Relaxed structures: Fm-3m CsF(110) on Pm-3m CsAu(110)

1 cell of CsF(110) on 1 of CsAu(110), with [1-10] along [001]; the film is strained by +0.1% and +0.1% in the plane and +0.0% along its normal. The learned potential PET-MAD placed the film on the substrate, for up to three pairs of terminations. DFT then relaxed up to 6 Å on each side of the interface, with the rest of the substrate held and the rest of the film rigid, and the same atoms of each slab alone.

The interface (8 Au, 17 Cs and 9 F atoms), relaxed in r2SCAN+rVV10:
34
Lattice="4.2097 0 0 0 5.9535 0 0 0 53.76" pbc="T T F"
Cs 0.002 2.978 6.558
Au 2.102 0.001 6.74
Au 2.101 2.978 9.517
Cs 4.209 0.001 9.612
Au 2.105 0 12.534
Cs 0 2.977 12.534
Cs 0 0 15.511
Au 2.105 2.977 15.511
Au 2.105 0 18.488
Cs 0 2.977 18.488
Cs 0 0 21.464
Au 2.105 2.977 21.464
Cs 4.207 2.955 24.408
Au 2.102 5.937 24.47
Au 2.097 2.872 27.317
Cs 4.206 5.856 27.49
Cs 4.191 2.87 30.338
F 4.198 5.848 30.299
F 2.085 2.863 32.342
Cs 2.094 5.84 32.336
Cs 4.188 2.855 34.489
F 4.194 5.832 34.469
F 2.085 2.854 36.578
Cs 2.085 5.83 36.578
Cs 4.19 2.854 38.682
F 4.19 5.83 38.682
F 2.085 2.854 40.787
Cs 2.085 5.83 40.787
Cs 4.177 2.853 42.922
F 4.192 5.83 42.865
Cs 2.097 5.838 45.014
F 2.078 2.859 45.164
F 4.202 5.826 46.93
Cs 4.188 2.855 47.13

The strained slab of Fm-3m CsF(110) alone (9 Cs and 9 F atoms), relaxed in r2SCAN+rVV10:
18
Lattice="4.2097 0 0 0 5.9535 0 0 0 30.24" pbc="T T F"
Cs 4.178 2.851 6.723
F 4.174 5.822 6.88
F 2.073 2.852 8.67
Cs 2.069 5.83 8.803
Cs 4.18 2.851 10.907
F 4.177 5.828 10.964
F 2.075 2.849 13.025
Cs 2.075 5.825 13.025
Cs 4.18 2.849 15.13
F 4.18 5.825 15.13
F 2.075 2.849 17.235
Cs 2.075 5.825 17.235
F 4.183 5.824 19.312
Cs 4.167 2.848 19.37
Cs 2.087 5.833 21.462
F 2.068 2.854 21.612
F 4.192 5.821 23.378
Cs 4.178 2.85 23.577
